Relaxed structures from a DFT study of one Mn atom on free-standing monolayer 1H-WS2 with two S vacancies, one in each face and as close as they can be

They can include metastable forms and reference structures, such as a clean host or a free molecule. Learned potentials proposed many of the starting structures, and made any amorphous part.

A slab (MnS52W27, net moment 1 μB), relaxed in r2SCAN+rVV10:
80
Lattice="14.2655 8.2362 0 -14.2655 8.2362 0 0 0 17" pbc="T T F"
S -4.744 2.738 6.748
S -1.544 2.685 6.738
S 1.541 2.685 6.738
S 4.742 2.738 6.748
S -3.163 5.471 6.75
S -11.17 8.229 6.738
S -7.948 8.238 6.75
S 11.167 8.229 6.738
S -3.159 10.999 6.75
S -0.001 10.995 6.748
S -1.555 13.794 6.738
S 1.553 13.793 6.738
S -9.528 5.5 6.753
S -6.342 5.491 6.751
S -0.001 5.472 6.753
S 3.16 5.471 6.75
S 6.34 5.491 6.751
S 9.525 5.5 6.753
S -4.756 8.236 6.753
S -1.586 8.235 6.751
S 1.584 8.235 6.751
S 4.754 8.236 6.753
S 7.945 8.238 6.75
S -6.341 10.982 6.751
S 3.157 10.999 6.75
S 6.339 10.982 6.752
W -1.485 0.856 8.3
W 1.482 0.857 8.3
W -3.153 3.631 8.308
W -0.001 3.621 8.309
W 3.15 3.631 8.308
W -6.336 3.658 8.312
W 6.334 3.657 8.312
W -11.13 6.425 8.308
W -7.936 6.409 8.312
W -4.75 6.398 8.312
W -1.584 6.396 8.312
W 1.582 6.396 8.312
W 4.748 6.398 8.312
W 7.933 6.409 8.312
W 11.128 6.425 8.308
W -9.546 9.15 8.308
W -6.351 9.15 8.312
W 6.349 9.15 8.313
W 9.543 9.15 8.308
W -3.168 9.16 8.312
W -0.001 9.157 8.312
W 3.165 9.16 8.312
W -4.749 11.903 8.312
W -1.57 11.927 8.308
W 1.568 11.927 8.308
W 4.747 11.903 8.312
W -0.001 14.759 8.299
S -4.744 2.738 9.869
S -1.55 2.662 9.873
S 1.547 2.662 9.873
S 4.741 2.738 9.869
S -9.529 5.501 9.869
S -6.343 5.49 9.873
S -3.163 5.468 9.872
S -0.001 5.471 9.869
S 3.16 5.468 9.872
S 6.34 5.49 9.873
S 9.526 5.5 9.869
S -11.188 8.246 9.873
S -7.95 8.239 9.872
S -4.756 8.236 9.871
S -1.585 8.235 9.872
S 1.583 8.235 9.872
S 4.754 8.236 9.871
S 7.948 8.239 9.872
S 11.185 8.245 9.873
S -6.341 10.983 9.873
S -3.157 11 9.872
S -0.001 10.996 9.869
S 3.154 11 9.872
S 6.339 10.983 9.873
S -1.533 13.8 9.873
S 1.53 13.8 9.873
Mn 14.264 8.234 10.262

A slab (MnS52W27, net moment 5 μB), relaxed in r2SCAN+rVV10:
80
Lattice="14.2655 8.2362 0 -14.2655 8.2362 0 0 0 17" pbc="T T F"
S 11.094 8.205 6.791
S -1.52 13.797 6.797
S 1.492 2.71 6.911
S 4.711 2.748 6.893
S -4.73 2.78 6.923
S -9.51 5.492 6.877
S -6.341 5.509 6.889
S -3.171 5.522 6.918
S -0.011 5.495 6.939
S 3.149 5.474 6.905
S 6.336 5.5 6.886
S 9.517 5.497 6.865
S -11.212 8.247 6.856
S 1.591 8.237 6.905
S 4.765 8.231 6.898
S -7.971 8.256 6.878
S -4.77 8.265 6.884
S -1.583 8.251 6.9
S 7.958 8.263 6.893
S -6.355 10.999 6.875
S -3.155 11.005 6.87
S 0.023 10.977 6.896
S 3.183 10.971 6.896
S 6.355 10.989 6.893
S 1.591 13.687 6.871
S -1.582 2.715 7.022
W 13.52 8.144 7.036
W 1.417 0.819 8.372
W 6.324 3.666 8.443
W -7.938 6.424 8.439
W 7.946 6.419 8.437
W -9.58 9.149 8.44
W -6.37 9.174 8.438
W -3.176 9.183 8.445
W -4.748 11.916 8.43
W -1.559 11.923 8.429
W -3.127 14.646 8.4
W 0.085 14.579 8.448
W 3.146 14.64 8.427
W 3.128 3.636 8.465
W -6.338 3.682 8.463
W -3.179 3.725 8.516
W -0.004 3.691 8.543
W -4.772 6.447 8.457
W -1.595 6.442 8.484
W 1.587 6.42 8.476
W 4.752 6.398 8.457
W 0.004 9.163 8.464
W 3.185 9.151 8.464
W 6.357 9.156 8.454
W 9.555 9.179 8.465
W 1.606 11.88 8.474
W 4.762 11.9 8.451
Mn -1.699 1.24 8.77
S 1.533 2.635 10.012
S 4.728 2.733 10.006
S -4.768 2.763 10.043
S -9.518 5.511 9.995
S -6.359 5.524 10.016
S 3.166 5.472 10.029
S 6.354 5.494 10.005
S 9.547 5.513 9.981
S -11.235 8.215 9.98
S 4.775 8.23 10.02
S 7.957 8.245 10.008
S 11.141 8.221 10.023
S -7.974 8.256 9.997
S -4.78 8.284 10.008
S -1.599 8.281 10.029
S 1.595 8.254 10.033
S -6.345 11.003 9.997
S -3.153 11.022 9.995
S -0.005 10.998 10.019
S 3.197 10.978 10.03
S 6.345 10.989 10.018
S -1.547 13.783 9.995
S -3.204 5.572 10.052
S 0.008 5.556 10.059
S 1.653 13.734 10.069
S -1.599 2.953 10.209

A slab (MnS52W27, net moment 1 μB), relaxed in r2SCAN+rVV10:
80
Lattice="14.2655 8.2362 0 -14.2655 8.2362 0 0 0 17" pbc="T T F"
S 1.549 2.693 6.897
S 4.75 2.744 6.946
S -9.496 5.482 6.927
S -6.352 5.509 6.947
S -3.201 5.523 6.942
S -0.027 5.471 6.946
S 3.148 5.468 6.939
S 6.326 5.496 6.947
S 9.511 5.522 6.946
S -11.069 8.231 6.887
S -1.597 8.244 6.946
S 1.563 8.225 6.943
S 4.725 8.226 6.944
S 7.88 8.245 6.943
S -7.92 8.253 6.939
S -4.762 8.265 6.944
S -6.342 11.004 6.944
S -3.163 11.01 6.939
S -0.003 10.986 6.945
S 3.157 10.969 6.938
S 6.318 10.981 6.947
S 1.601 13.708 6.885
S -1.56 13.783 6.896
S -1.644 2.74 6.973
S 11.065 8.288 6.974
S 9.459 11.009 6.966
W -0.392 0.236 7.251
W -12.622 9.081 8.432
W 0.088 14.632 8.426
W -0.011 3.631 8.501
W 3.147 3.631 8.497
W -6.378 3.681 8.518
W -3.232 3.723 8.529
W 6.329 3.667 8.507
W -11.089 6.402 8.472
W -7.932 6.422 8.501
W -4.773 6.44 8.513
W -1.608 6.409 8.508
W 1.563 6.388 8.502
W 4.729 6.396 8.507
W 7.909 6.422 8.509
W 11.114 6.429 8.5
W -9.505 9.149 8.51
W 3.148 9.143 8.507
W 6.3 9.148 8.513
W -6.344 9.173 8.508
W -3.176 9.177 8.506
W -0.012 9.156 8.506
W 9.422 9.171 8.53
W -4.752 11.923 8.502
W -1.572 11.93 8.496
W 1.588 11.894 8.508
W 4.737 11.893 8.5
Mn 12.187 9.432 8.636
S 1.53 2.654 10.039
S -9.52 5.495 10.05
S -1.533 13.822 10.035
S 4.738 2.741 10.066
S -4.813 2.778 10.091
S -1.618 2.797 10.115
S -6.363 5.519 10.075
S -3.2 5.537 10.091
S -0.017 5.467 10.057
S 3.143 5.46 10.064
S 6.324 5.494 10.069
S 9.521 5.516 10.057
S -11.113 8.184 10.079
S -7.927 8.247 10.073
S -1.596 8.247 10.068
S 1.563 8.222 10.068
S 4.719 8.224 10.075
S 7.867 8.237 10.092
S 11.031 8.235 10.115
S -4.762 8.271 10.075
S -6.34 11.006 10.069
S -3.157 11.019 10.063
S -0.006 10.998 10.064
S 3.157 10.977 10.072
S 6.303 10.986 10.075
S 1.617 13.77 10.074

A slab (MnS52W27, net moment 1 μB), relaxed in r2SCAN+rVV10:
80
Lattice="14.2655 8.2362 0 -14.2655 8.2362 0 0 0 17" pbc="T T F"
Mn -0.008 0.015 6.738
S -1.556 2.675 7.127
S 1.541 2.675 7.127
S -4.75 2.751 7.132
S 4.735 2.751 7.132
S -9.535 5.514 7.131
S -6.349 5.503 7.128
S -3.169 5.482 7.129
S -0.008 5.484 7.132
S 3.154 5.482 7.129
S 6.334 5.503 7.128
S 9.52 5.514 7.132
S -4.763 8.249 7.13
S -1.592 8.248 7.128
S 1.576 8.248 7.128
S 4.748 8.249 7.13
S -11.193 8.259 7.127
S -7.956 8.252 7.129
S 7.941 8.252 7.129
S 11.178 8.259 7.127
S -6.348 10.996 7.128
S -3.163 11.013 7.129
S -0.008 11.009 7.131
S 3.148 11.013 7.129
S 6.332 10.996 7.128
S -1.539 13.813 7.126
S 1.524 13.813 7.126
W -1.491 0.869 8.7
W 1.476 0.869 8.7
W -3.159 3.644 8.692
W -0.007 3.634 8.692
W 3.144 3.644 8.692
W -6.343 3.67 8.689
W 6.328 3.67 8.689
W -11.137 6.438 8.691
W -7.942 6.422 8.689
W -4.757 6.411 8.688
W -1.591 6.409 8.689
W 1.575 6.409 8.689
W 4.742 6.411 8.688
W 7.927 6.422 8.689
W 11.122 6.438 8.691
W -9.552 9.163 8.692
W -6.357 9.163 8.688
W -3.174 9.173 8.688
W -0.008 9.17 8.689
W 3.159 9.173 8.688
W 6.342 9.163 8.688
W 9.537 9.163 8.692
W -4.755 11.916 8.688
W -1.577 11.94 8.692
W 1.562 11.94 8.692
W 4.74 11.916 8.688
W -0.008 14.772 8.7
S -9.534 5.513 10.247
S -6.349 5.504 10.249
S -0.008 5.485 10.247
S 6.333 5.504 10.249
S 9.519 5.513 10.247
S -4.763 8.249 10.247
S -1.592 8.248 10.249
S 1.577 8.248 10.249
S 4.748 8.249 10.247
S -6.347 10.995 10.249
S 6.332 10.995 10.249
S -1.55 2.698 10.262
S 1.535 2.698 10.262
S -4.751 2.751 10.252
S 4.735 2.751 10.252
S -3.169 5.484 10.25
S 3.154 5.484 10.25
S -11.176 8.242 10.262
S 11.161 8.242 10.262
S -7.954 8.251 10.25
S 7.939 8.251 10.25
S -3.165 11.012 10.25
S -0.008 11.009 10.252
S 3.15 11.012 10.25
S -1.561 13.807 10.261
S 1.546 13.807 10.261

A slab (MnS52W27, net moment 3 μB), relaxed in r2SCAN+rVV10:
80
Lattice="14.2655 8.2362 0 -14.2655 8.2362 0 0 0 17" pbc="T T F"
S 1.801 13.585 6.813
S 4.676 2.728 6.945
S -4.796 2.823 6.935
S -1.697 2.978 6.885
S 3.113 5.429 6.939
S -9.436 5.463 6.928
S -6.342 5.543 6.932
S -0.028 5.525 6.946
S 6.308 5.485 6.939
S 9.454 5.498 6.879
S -3.223 5.656 6.908
S -11.195 8.177 6.933
S 1.583 8.228 6.934
S 4.765 8.186 6.934
S -7.972 8.263 6.935
S -4.785 8.338 6.932
S -1.598 8.304 6.935
S 7.944 8.258 6.937
S 11.183 8.322 6.943
S 3.237 10.9 6.923
S -6.374 11.017 6.939
S 0.02 10.993 6.938
S 6.353 10.966 6.933
S -3.14 11.071 6.94
S 1.435 2.552 6.986
S -1.47 13.904 6.981
Mn -2.014 1.578 8.497
W 3.065 3.589 8.499
W -6.363 3.704 8.499
W -0.096 3.682 8.498
W 6.287 3.659 8.499
W -3.269 3.876 8.499
W -7.913 6.428 8.499
W 1.566 6.405 8.499
W 4.716 6.363 8.499
W 7.914 6.414 8.499
W 10.93 6.383 8.498
W -4.786 6.517 8.499
W -1.62 6.484 8.498
W 13.089 7.855 8.497
W -12.817 8.873 8.499
W -9.582 9.134 8.499
W 3.196 9.102 8.499
W 6.346 9.132 8.499
W -6.386 9.198 8.499
W -3.182 9.235 8.498
W 0.005 9.173 8.499
W 9.507 9.212 8.499
W 1.679 11.803 8.499
W -4.769 11.945 8.498
W 4.786 11.864 8.499
W -1.535 11.963 8.499
W 0.446 14.369 8.5
W 3.246 14.578 8.5
S 1.435 2.552 10.011
S -1.471 13.901 10.017
S 4.676 2.729 10.053
S -4.795 2.823 10.062
S -1.697 2.977 10.111
S 3.113 5.429 10.059
S -9.436 5.463 10.071
S -6.341 5.543 10.066
S -0.029 5.524 10.051
S 6.308 5.485 10.058
S 9.455 5.498 10.118
S -3.223 5.656 10.089
S -11.194 8.177 10.065
S 1.582 8.228 10.064
S 4.765 8.186 10.063
S -7.972 8.263 10.063
S -4.784 8.338 10.065
S -1.598 8.304 10.062
S 7.945 8.258 10.061
S 11.185 8.321 10.053
S 3.237 10.9 10.076
S -6.374 11.017 10.058
S 0.02 10.993 10.06
S 6.353 10.966 10.065
S -3.14 11.071 10.056
S 1.802 13.585 10.187
